Relaxed structures from a DFT study of Cu substituting for Sc at the Σ5 (210)[001] symmetric tilt grain boundary in L12 Al3Sc

They can include metastable forms and reference structures, such as a clean host or a free molecule. Learned potentials proposed many of the starting structures, and made any amorphous part.

A bicrystal and its third vector (Al126CuSc41), relaxed in r2SCAN:
168
Lattice="12.2598 0 0 0 9.1379 0.0035 0 0.0101 26.3466" pbc="T T T"
Al 2.043 1.536 0.211
Al 6.129 1.536 0.213
Al 10.215 1.536 0.211
Sc -0.001 8.482 0.868
Sc 4.089 8.478 0.861
Sc 8.169 8.478 0.861
Al 2.046 4.009 1.261
Al 6.129 4.009 1.261
Al 10.211 4.009 1.261
Al -0.001 2.271 1.922
Al 4.086 2.269 1.927
Al 8.172 2.269 1.927
Al 2.045 6.93 2.247
Al 10.213 6.93 2.247
Al 6.129 6.932 2.254
Al 2.045 0.463 2.857
Al 6.129 0.464 2.863
Al 10.213 0.463 2.857
Sc -0.001 5.031 2.96
Sc 4.091 5.03 2.963
Sc 8.166 5.03 2.963
Al -0.001 7.8 3.819
Al 4.085 7.801 3.823
Al 8.173 7.801 3.823
Al 2.045 3.205 3.875
Al 6.129 3.202 3.881
Al 10.213 3.205 3.875
Sc -0.001 1.393 4.731
Sc 4.077 1.388 4.752
Sc 8.181 1.388 4.752
Al 2.047 5.934 4.798
Al 6.129 5.929 4.808
Al 10.21 5.934 4.798
Al 2.033 8.688 5.647
Al 6.129 8.697 5.643
Al 10.225 8.688 5.647
Al -0.001 4.118 5.686
Al 4.084 4.121 5.697
Al 8.173 4.121 5.697
Al 2.033 2.291 6.595
Al 6.129 2.296 6.596
Al 10.225 2.291 6.595
Sc -0.001 6.86 6.566
Sc 4.089 6.864 6.59
Sc 8.169 6.864 6.59
Al 4.076 0.465 7.5
Al 8.182 0.465 7.5
Al 2.037 5.046 7.527
Al 10.221 5.046 7.527
Al -0.001 0.444 7.551
Al 6.129 5.036 7.558
Sc -0.001 3.218 8.412
Sc 4.068 3.209 8.447
Sc 8.19 3.209 8.447
Al 1.999 7.808 8.414
Al 6.129 7.788 8.378
Al 10.259 7.808 8.414
Al 1.998 1.355 9.298
Al 6.129 1.386 9.297
Al 10.259 1.355 9.298
Al -0.001 6.004 9.336
Al 4.068 5.938 9.359
Al 8.19 5.938 9.359
Sc 4.103 8.682 10.225
Sc 8.155 8.682 10.225
Al 2.017 4.145 10.3
Al 6.129 4.097 10.319
Al 10.24 4.145 10.3
Al 1.972 6.847 10.931
Al 6.129 6.754 10.926
Al 10.285 6.847 10.931
Al -0.001 2.283 11.16
Al 4.063 2.284 11.237
Al 8.195 2.284 11.237
Al 1.897 0.456 11.797
Al 10.36 0.456 11.797
Al 6.129 0.597 11.909
Cu -0.001 7.896 12.166
Sc -0.001 5.126 12.285
Sc 4.06 5.183 12.272
Sc 8.198 5.183 12.272
Al 2.011 2.961 12.941
Al 10.247 2.961 12.941
Al 6.129 3.055 12.95
Al 2.149 7.617 13.415
Al 6.129 7.64 13.367
Al 10.108 7.617 13.415
Sc 4.066 0.728 14.007
Sc 8.191 0.728 14.007
Sc -0.001 0.752 14.076
Al 2.061 5.117 14.407
Al 10.196 5.117 14.407
Al 6.129 5.164 14.4
Al -0.001 6.888 15.018
Al 4.109 6.886 15.103
Al 8.149 6.886 15.103
Al 6.129 2.235 15.411
Al 2.055 2.259 15.426
Al 10.202 2.259 15.426
Al 2.048 8.716 16.019
Al 6.129 8.712 16.013
Al 10.209 8.716 16.019
Sc -0.001 4.148 16.112
Sc 4.098 4.142 16.133
Sc 8.16 4.142 16.133
Al -0.001 1.386 17
Al 4.089 1.371 16.986
Al 8.169 1.371 16.986
Al 2.045 5.971 17.021
Al 6.129 5.968 17.038
Al 10.213 5.971 17.021
Sc -0.001 7.782 17.879
Sc 4.085 7.781 17.9
Sc 8.173 7.781 17.9
Al 6.129 3.241 17.969
Al 2.042 3.25 17.972
Al 10.216 3.25 17.972
Al 2.04 0.484 18.8
Al 6.129 0.481 18.801
Al 10.217 0.484 18.8
Al -0.001 5.057 18.85
Al 4.082 5.054 18.859
Al 8.176 5.054 18.859
Al 2.039 6.88 19.748
Al 10.219 6.88 19.748
Sc -0.001 2.315 19.758
Sc 4.087 2.312 19.755
Sc 8.171 2.312 19.755
Al 6.129 6.881 19.754
Al -0.001 8.707 20.646
Al 4.085 8.707 20.649
Al 8.173 8.707 20.649
Al 2.042 4.141 20.707
Al 6.129 4.139 20.709
Al 10.216 4.141 20.707
Al 2.042 1.379 21.54
Al 6.129 1.377 21.54
Al 10.216 1.379 21.54
Sc -0.001 5.978 21.607
Sc 4.085 5.978 21.609
Sc 8.172 5.978 21.609
Al -0.001 3.246 22.523
Al 4.085 3.246 22.523
Al 8.173 3.246 22.523
Al 2.041 7.791 22.467
Al 6.129 7.794 22.467
Al 10.217 7.791 22.467
Sc -0.001 0.477 23.38
Sc 4.084 0.477 23.381
Sc 8.174 0.477 23.381
Al 2.042 5.049 23.489
Al 10.216 5.049 23.489
Al 6.129 5.051 23.489
Al 2.042 2.375 24.096
Al 6.129 2.375 24.095
Al 10.216 2.375 24.096
Al -0.001 6.857 24.422
Al 4.085 6.86 24.422
Al 8.172 6.86 24.422
Al 2.041 8.598 25.084
Al 6.129 8.601 25.083
Al 10.217 8.598 25.084
Sc -0.001 3.92 25.482
Sc 4.088 3.928 25.477
Sc 8.17 3.928 25.477
Al 2.042 6.124 26.134
Al 6.129 6.126 26.139
Al 10.216 6.124 26.134
